Relaxed structures: I-42d CuGaSe2(110) on R3m BaTiO3(11-20)

1 cell of CuGaSe2(110) on 2 of BaTiO3(11-20), with [1-1-1] along [2-201]; the film is strained by +2.6% and +1.1% in the plane and −1.4% along its normal. The learned potential PET-MAD placed the film on the substrate, for up to three pairs of terminations. DFT then relaxed up to 6 Å on each side of the interface, with the rest of the substrate held and the rest of the film rigid, and the same atoms of each slab alone.

The interface (14 Ba, 12 Cu, 12 Ga, 42 O, 24 Se and 14 Ti atoms), relaxed in r2SCAN+rVV10:
118
Lattice="-3.9862 5.6645 0 -4.0169 -5.6645 0 0 0 56" pbc="T T F"
O -6.043 -1.433 6.59
O -2.042 -1.433 6.59
Ba -4.021 -0.022 7.622
Ba -0.019 -0.022 7.622
O -4.058 -2.998 7.765
Ti -6.014 -2.634 7.845
Ti -2.012 -2.634 7.845
O -4.043 2.667 7.765
O -6.046 1.244 9.106
O -2.044 1.244 9.106
O -6.048 -1.506 9.256
O -2.047 -1.506 9.256
Ba -4.012 -2.841 10.62
O -4.078 -0.052 10.567
O -0.076 -0.052 10.567
Ti -5.945 0.079 10.563
Ti -1.943 0.079 10.563
Ba -3.997 2.823 10.62
O -6.049 -1.495 12.02
O -2.048 -1.495 12.02
O -6.042 1.338 11.985
O -2.04 1.338 11.985
O -4.077 -2.893 13.416
Ti -5.972 -2.778 13.416
Ti -1.97 -2.778 13.416
Ba -4.004 -0.004 13.416
Ba -0.003 -0.004 13.416
O -4.062 2.771 13.416
O -6.049 -1.495 14.811
O -2.048 -1.495 14.811
O -6.042 1.338 14.847
O -2.04 1.338 14.847
Ba -4.012 -2.836 16.242
O -4.07 -0.061 16.242
O -0.068 -0.061 16.242
Ti -5.964 0.054 16.242
Ti -1.962 0.054 16.242
Ba -3.997 2.829 16.242
O -6.042 1.338 17.638
O -2.04 1.338 17.638
O -6.049 -1.495 17.674
O -2.048 -1.495 17.674
O -4.077 -2.893 19.069
Ti -5.972 -2.778 19.069
Ti -1.97 -2.778 19.069
Ba -4.004 -0.004 19.069
Ba -0.003 -0.004 19.069
O -4.062 2.771 19.069
O -6.048 -1.492 20.452
O -2.05 -1.508 20.46
O -2.038 1.344 20.54
O -6.042 1.337 20.552
Ba -3.986 2.8 21.848
Ba -4.011 -2.869 21.862
O -4.085 -0.075 21.912
O -0.084 -0.074 21.921
Ti -5.936 0.023 21.922
Ti -1.94 0.057 21.927
O -6.05 -1.528 23.22
O -2.055 -1.524 23.288
O -6.057 1.21 23.445
O -2.066 1.202 23.398
Ti -5.933 2.867 24.541
O -4.091 -2.99 24.591
Ti -5.967 -2.727 24.598
O -4.073 2.705 24.561
Ba -4.01 5.562 24.938
Ba -3.99 -0.122 24.959
O -6.057 -1.537 25.924
O -2.07 -1.731 26.077
Cu -2.144 3.006 27.582
Se -4.068 -3.951 27.696
Ga -1.987 -2.618 27.744
Se -4.089 1.614 27.66
Se -6.077 -1.165 29.537
Ga -4.082 -5.408 29.622
Se -2.106 -1.096 29.611
Cu -4.126 0.251 29.605
Ga -6.09 -2.579 31.522
Cu -2.084 -2.582 31.515
Se -4.091 1.695 31.529
Se -4.069 -3.968 31.578
Cu -4.097 -5.427 33.486
Se -6.093 -1.142 33.498
Se -2.071 -1.147 33.457
Ga -4.079 0.257 33.479
Se -4.1 -3.972 35.409
Cu -6.094 -2.595 35.425
Ga -2.086 -2.574 35.429
Se -4.066 1.684 35.452
Ga -4.094 -5.407 37.378
Se -6.073 -1.147 37.356
Se -2.091 -1.142 37.397
Cu -4.082 0.238 37.385
Ga -6.088 -2.574 39.328
Cu -2.093 -2.595 39.324
Se -4.085 1.692 39.308
Se -4.082 -3.98 39.351
Cu -4.097 -5.427 41.284
Se -6.093 -1.142 41.296
Se -2.071 -1.147 41.254
Ga -4.079 0.257 41.277
Se -4.1 -3.972 43.207
Cu -6.094 -2.595 43.223
Ga -2.086 -2.574 43.227
Se -4.066 1.684 43.25
Se -6.084 -1.159 45.144
Ga -4.08 -5.391 45.182
Se -2.087 -1.121 45.193
Cu -4.102 0.241 45.22
Se -4.061 -3.925 47.118
Ga -6.129 -2.625 47.112
Se -4.175 1.744 47.119
Cu -2.139 -2.337 47.282
Ga -3.972 -0.216 48.485
Cu -0.172 -0.174 48.488
Se -6.087 -1.22 49.061
Se -2.079 -1.194 49.378

The strained slab of I-42d CuGaSe2(110) alone (12 Cu, 12 Ga and 24 Se atoms), relaxed in r2SCAN+rVV10:
48
Lattice="-3.9862 5.6645 0 -4.0169 -5.6645 0 0 0 35.84" pbc="T T F"
Se -4.053 1.667 6.901
Se -4.073 -4.013 7.209
Ga -5.944 2.647 7.802
Cu -2.15 2.68 7.77
Cu -4.14 0.507 8.981
Ga -4.119 -5.428 9.156
Se -6.04 -1.077 9.152
Se -2.172 -1.057 9.161
Se -4.071 -3.975 11.129
Cu -2.1 -2.564 11.053
Ga -6.056 -2.547 11.096
Se -4.068 1.733 11.076
Cu -4.09 -5.409 13.05
Se -2.064 -1.129 13.02
Ga -4.072 0.275 13.043
Se -6.085 -1.124 13.062
Se -4.093 -3.955 14.973
Cu -6.087 -2.577 14.989
Ga -2.079 -2.556 14.993
Se -4.059 1.702 15.016
Ga -4.087 -5.389 16.942
Se -6.066 -1.129 16.919
Cu -4.074 0.256 16.948
Se -2.084 -1.124 16.961
Se -4.075 -3.962 18.915
Ga -6.08 -2.556 18.892
Cu -2.086 -2.577 18.887
Se -4.078 1.71 18.872
Cu -4.09 -5.409 20.848
Se -2.064 -1.129 20.818
Ga -4.072 0.275 20.84
Se -6.085 -1.124 20.86
Se -4.093 -3.955 22.771
Cu -6.087 -2.577 22.787
Ga -2.079 -2.556 22.791
Se -4.059 1.702 22.814
Ga -4.073 -5.373 24.745
Se -6.077 -1.141 24.708
Se -2.08 -1.103 24.756
Cu -4.095 0.259 24.783
Se -4.053 -3.908 26.682
Ga -6.122 -2.607 26.676
Se -4.168 1.762 26.682
Cu -2.132 -2.319 26.846
Ga -3.965 -0.198 28.049
Cu -0.165 -0.156 28.052
Se -6.08 -1.202 28.625
Se -2.072 -1.176 28.942
